Relaxed crystal structures

CoICl (Pna21), relaxed in r2SCAN+rVV10:
{"group": "Pna2_1", "cell": {"a": 6.61, "b": 8.19, "c": 6.634}, "sites": [["Co", "4a", 0.0877, 0.14, 0], ["I", "4a", 0.0913, 0.1234, 0.3883], ["Cl", "4a", 0.0887, 0.6413, 0.39]]}

RbCoCl3 (P4/mmm), relaxed in r2SCAN+rVV10:
{"group": "P4/mmm", "cell": {"a": 4.809, "c": 4.946}, "sites": [["Rb", "1a", 0, 0, 0], ["Co", "1d", 0.5, 0.5, 0.5], ["Cl", "1c", 0.5, 0.5, 0], ["Cl", "2e", 0, 0.5, 0.5]]}

MoI2Cl (Cmcm), relaxed in r2SCAN+rVV10:
{"group": "Cmcm", "cell": {"a": 12.629, "b": 6.581, "c": 6.289}, "sites": [["Mo", "4a", 0, 0, 0], ["Cl", "4c", 0, 0.2852, 0.25], ["I", "8g", 0.1537, 0.8098, 0.25]]}

TlCoCl3 (Pm-3m), relaxed in r2SCAN+rVV10:
{"group": "Pm-3m", "cell": {"a": 4.858}, "sites": [["Tl", "1a", 0, 0, 0], ["Co", "1b", 0.5, 0.5, 0.5], ["Cl", "3c", 0, 0.5, 0.5]]}

RbCoCl3 (Pm-3m), relaxed in r2SCAN:
{"group": "Pm-3m", "cell": {"a": 4.91}, "sites": [["Rb", "1a", 0, 0, 0], ["Co", "1b", 0.5, 0.5, 0.5], ["Cl", "3c", 0, 0.5, 0.5]]}
